Relaxed structures: P3221 SiO2(01-11) on C2/m MgV2O6(001)

2 cells of SiO2(01-11) on 4 of MgV2O6(001), with [1-213] along [1-30]; the film is strained by +0.8% and −4.6% in the plane and +0.2% along its normal. The learned potential PET-MAD placed the film on the substrate, for up to three pairs of terminations. DFT then relaxed up to 6 Å on each side of the interface, with the rest of the substrate held and the rest of the film rigid, and the same atoms of each slab alone.

The strained slab of P3221 SiO2(01-11) alone (72 O and 36 Si atoms), relaxed in r2SCAN+rVV10:
108
Lattice="5.2032 4.6212 0 -8.672 4.6212 0 0 0 32" pbc="T T F"
O -4 7.008 6.628
O -1.14 6.293 6.714
O -7.696 4.474 7.405
O 1.56 6.497 7.387
O -2.773 4.33 7.45
Si -3.641 5.672 7.56
Si -0.012 6.108 7.732
O -5.145 5.085 7.848
Si -3.536 7.974 7.868
O -1.071 2.34 7.954
Si -2.625 2.866 8.077
Si -6.648 5.281 8.31
O 1.544 2.226 8.364
O 0.311 4.578 8.354
Si 0.208 3.05 8.592
O 4.023 4.081 8.849
O -3.1 6.66 8.78
O -0.262 6.898 9.175
O -2.735 2.928 9.736
O -6.855 4.754 9.834
Si 3.833 4.043 10.449
O -0.171 3.085 10.469
O -4.483 5.398 10.701
Si -0.453 6.476 10.688
Si -1.754 2.481 10.91
O 2.371 3.419 10.85
O -1.403 0.929 11.044
O -1.871 5.772 11.043
Si -5.857 4.674 11.087
O 0.729 5.474 11.189
O -3.689 7.845 11.232
Si 0.978 3.926 11.45
Si -3.357 6.267 11.444
O -5.533 3.181 11.592
O -2.274 3.069 12.312
O -6.61 5.379 12.312
O 0.798 3.658 13.034
O -3.538 5.968 13.034
Si -2.386 2.816 13.905
Si -6.722 5.126 13.905
O 3.155 4.119 13.991
O -1.181 6.429 13.991
O -3.824 2.154 14.233
O -8.159 4.465 14.233
Si 1.729 3.461 14.334
Si -2.607 5.771 14.334
O -1.181 1.897 14.455
O -5.517 4.207 14.455
O 2.013 1.913 14.669
O -2.323 4.224 14.669
Si 4.278 4.953 14.772
Si -0.058 7.264 14.772
O 1.05 4.113 15.64
O -3.286 6.423 15.64
O 4.122 4.702 16.363
O -0.214 7.013 16.363
Si 0.938 3.86 17.234
Si -3.398 6.171 17.234
O -3.061 2.853 17.319
O -7.396 5.163 17.319
O -0.5 3.199 17.561
O -4.836 5.509 17.561
Si 5.053 4.505 17.662
Si 0.717 6.815 17.662
O 2.143 2.941 17.783
O -2.193 5.252 17.783
O 1.001 5.268 17.998
O -3.335 7.579 17.998
Si -1.938 3.687 18.1
Si -6.274 5.997 18.1
O -0.83 0.536 18.968
O -5.166 2.846 18.968
O -2.094 3.436 19.691
O -6.43 5.746 19.691
O 0.313 3.787 20.473
Si 4.23 4.871 20.543
O -4.023 6.097 20.473
Si -0.106 7.181 20.543
O 2.773 4.295 20.78
O -1.563 6.605 20.78
Si -1.13 3.301 20.957
Si -5.466 5.611 20.957
O 1.06 6.245 21.106
O -3.276 8.556 21.106
Si 1.329 4.656 21.389
Si -3.007 6.967 21.389
O -0.901 1.678 21.51
O -5.237 3.988 21.51
O -1.716 4.139 22.163
O -6.052 6.449 22.163
O 1.075 4.273 22.906
O -3.26 6.583 22.906
Si -0.714 1.266 23.422
Si -5.05 3.577 23.422
O 3.477 4.706 23.503
O -0.859 7.016 23.503
O 0.786 0.836 23.577
O -3.55 3.146 23.577
Si -2.084 3.816 23.729
Si -6.42 6.127 23.729
O -1.062 2.636 24.142
O -5.398 4.946 24.142
Si 2.027 4.361 24.294
Si -2.309 6.672 24.294
O 2.268 2.772 24.663
O -2.068 5.082 24.663
O 1.564 5.345 25.371
O -2.772 7.656 25.371
